Relaxed structures from a DFT study of AlCl3 adsorbed on GaN(0001), with H on three in four of the top Ga atoms

They can include metastable forms and reference structures, such as a clean host or a free molecule. Learned potentials proposed many of the starting structures, and made any amorphous part.

A slab (Ga48H18N48), relaxed in r2SCAN+rVV10 with the first 57 atoms held:
114
Lattice="11.0056 0 0 -5.5028 9.5311 0 0 0 28" pbc="T T F"
H 1.828 0.011 5
H -0.904 1.589 5
H 1.828 3.166 5
H 7.331 3.188 5
H 4.598 4.766 5
H 7.331 6.343 5
H 1.828 6.365 5
H -0.904 7.943 5
H 1.828 9.52 5
N 7.339 0.003 6.02
N 4.586 1.589 5.953
N 10.085 1.589 6.02
N 1.836 3.18 6.02
N 7.339 3.174 6.02
N -0.917 4.766 5.953
N 4.582 4.766 6.02
N -3.667 6.357 6.02
N 1.836 6.351 6.02
N -0.921 7.943 6.02
N 4.586 7.943 5.953
N -3.667 9.528 6.02
Ga 3.708 0.068 6.603
Ga 0.917 1.589 6.64
Ga 6.341 1.589 6.603
Ga 3.708 3.109 6.603
Ga -1.795 3.245 6.603
Ga 0.839 4.766 6.603
Ga 6.42 4.766 6.64
Ga -1.795 6.286 6.603
Ga 3.708 6.422 6.603
Ga 0.917 7.943 6.64
Ga 6.341 7.943 6.603
Ga 3.708 9.463 6.603
N 3.668 0 8.559
N 9.171 0 8.559
N 0.917 1.589 8.559
N 6.42 1.589 8.559
N -1.834 3.177 8.559
N 3.668 3.177 8.559
N 0.917 4.766 8.559
N 6.42 4.766 8.559
N -1.834 6.354 8.559
N 3.668 6.354 8.559
N -4.586 7.943 8.559
N 0.917 7.943 8.559
Ga 1.834 0 9.197
Ga 7.337 0 9.197
Ga -0.917 1.589 9.197
Ga 4.586 1.589 9.197
Ga 1.834 3.177 9.197
Ga 7.337 3.177 9.197
Ga -0.917 4.766 9.197
Ga 4.586 4.766 9.197
Ga -3.668 6.354 9.197
Ga 1.834 6.354 9.197
Ga -0.917 7.943 9.197
Ga 4.586 7.943 9.197
N 1.831 0.006 11.133
N -0.91 1.589 11.133
N 1.831 3.171 11.133
N 7.334 3.183 11.133
N 4.593 4.766 11.133
N 7.334 6.348 11.133
N 1.831 6.36 11.133
N -0.91 7.943 11.133
N 1.831 9.525 11.133
N 4.586 1.589 11.163
N -0.917 4.766 11.163
N 4.586 7.943 11.163
Ga 9.158 0.024 11.778
Ga 0.917 1.589 11.828
Ga 6.447 1.589 11.778
Ga 3.655 3.201 11.778
Ga 9.158 3.153 11.778
Ga 0.945 4.766 11.778
Ga 6.42 4.766 11.828
Ga 3.655 6.331 11.777
Ga -1.848 6.378 11.778
Ga -4.558 7.943 11.778
Ga 0.917 7.943 11.828
Ga -1.848 9.508 11.778
N 9.159 0.021 13.737
N 0.917 1.588 13.737
N 6.445 1.589 13.736
N 3.656 3.199 13.736
N 9.159 3.156 13.736
N 0.942 4.766 13.737
N 6.42 4.766 13.737
N 3.656 6.333 13.736
N -1.846 6.375 13.736
N -4.561 7.943 13.736
N 0.917 7.943 13.736
N -1.846 9.51 13.737
Ga 4.586 1.589 14.012
Ga -0.917 4.766 14.013
Ga 4.585 7.943 14.012
Ga 1.822 0.021 14.493
Ga -0.893 1.589 14.494
Ga 1.822 3.156 14.493
Ga 7.325 3.199 14.494
Ga 4.61 4.766 14.493
Ga 7.325 6.333 14.494
Ga 1.822 6.376 14.493
Ga -0.892 7.943 14.494
Ga 1.822 9.51 14.494
H 7.34 0.006 16.041
H 10.082 1.589 16.04
H 1.838 3.183 16.04
H 7.341 3.172 16.04
H 4.58 4.766 16.04
H 1.837 6.35 16.04
H -3.665 6.359 16.04
H -0.923 7.942 16.04
H -3.666 9.526 16.04

A slab (Ga48H18N48), relaxed in r2SCAN+rVV10 with the first 57 atoms held:
114
Lattice="11.0056 0 0 -5.5028 9.5311 0 0 0 28" pbc="T T F"
H 1.828 0.011 5
H -0.904 1.589 5
H 1.828 3.166 5
H 7.331 3.188 5
H 4.598 4.766 5
H 7.331 6.343 5
H 1.828 6.365 5
H -0.904 7.943 5
H 1.828 9.52 5
N 7.339 0.003 6.02
N 4.586 1.589 5.953
N 10.085 1.589 6.02
N 1.836 3.18 6.02
N 7.339 3.174 6.02
N -0.917 4.766 5.953
N 4.582 4.766 6.02
N -3.667 6.357 6.02
N 1.836 6.351 6.02
N -0.921 7.943 6.02
N 4.586 7.943 5.953
N -3.667 9.528 6.02
Ga 3.708 0.068 6.603
Ga 0.917 1.589 6.64
Ga 6.341 1.589 6.603
Ga 3.708 3.109 6.603
Ga -1.795 3.245 6.603
Ga 0.839 4.766 6.603
Ga 6.42 4.766 6.64
Ga -1.795 6.286 6.603
Ga 3.708 6.422 6.603
Ga 0.917 7.943 6.64
Ga 6.341 7.943 6.603
Ga 3.708 9.463 6.603
N 3.668 0 8.559
N 9.171 0 8.559
N 0.917 1.589 8.559
N 6.42 1.589 8.559
N -1.834 3.177 8.559
N 3.668 3.177 8.559
N 0.917 4.766 8.559
N 6.42 4.766 8.559
N -1.834 6.354 8.559
N 3.668 6.354 8.559
N -4.586 7.943 8.559
N 0.917 7.943 8.559
Ga 1.834 0 9.197
Ga 7.337 0 9.197
Ga -0.917 1.589 9.197
Ga 4.586 1.589 9.197
Ga 1.834 3.177 9.197
Ga 7.337 3.177 9.197
Ga -0.917 4.766 9.197
Ga 4.586 4.766 9.197
Ga -3.668 6.354 9.197
Ga 1.834 6.354 9.197
Ga -0.917 7.943 9.197
Ga 4.586 7.943 9.197
N 7.325 0.001 11.134
N -0.918 1.592 11.13
N 4.592 1.596 11.135
N 1.843 3.178 11.133
N 7.327 3.177 11.134
N 4.592 4.756 11.134
N 7.335 6.341 11.133
N 1.831 6.361 11.132
N -0.906 7.942 11.132
N 1.839 0.008 11.162
N -0.917 4.765 11.164
N 4.577 7.941 11.163
Ga 6.431 7.919 11.732
Ga 3.716 0.008 11.774
Ga 9.142 0.028 11.774
Ga 0.903 1.624 11.78
Ga 6.416 1.591 11.828
Ga 3.678 3.172 11.826
Ga 9.144 3.157 11.778
Ga 0.948 4.768 11.777
Ga 6.415 4.753 11.83
Ga 3.652 6.313 11.775
Ga -1.843 6.38 11.778
Ga 0.923 7.946 11.829
N 9.159 0.027 13.728
N 0.909 1.61 13.732
N 6.419 1.59 13.742
N 9.167 3.149 13.737
N 3.668 3.181 13.739
N 0.943 4.767 13.734
N 6.422 4.766 13.74
N 3.653 6.332 13.73
N -1.849 6.366 13.735
N 0.913 7.944 13.739
N 6.427 7.928 13.745
N -1.806 9.522 13.729
Ga 1.855 0.021 14.012
Ga -0.912 4.758 14.012
Ga 4.552 7.943 14.008
Ga 7.302 0.006 14.491
Ga -0.914 1.585 14.497
Ga 4.599 1.614 14.488
Ga 1.869 3.185 14.495
Ga 7.312 3.171 14.491
Ga 4.599 4.745 14.49
Ga 7.337 6.3 14.502
Ga 1.819 6.382 14.494
Ga -0.894 7.937 14.493
H -0.879 1.552 16.043
H 4.546 1.558 16.033
H 1.79 3.161 16.04
H 7.383 3.2 16.036
H 4.582 4.808 16.036
H 1.84 6.342 16.04
H -3.667 6.406 16.045
H -0.954 7.92 16.039
H 1.879 9.511 16.036
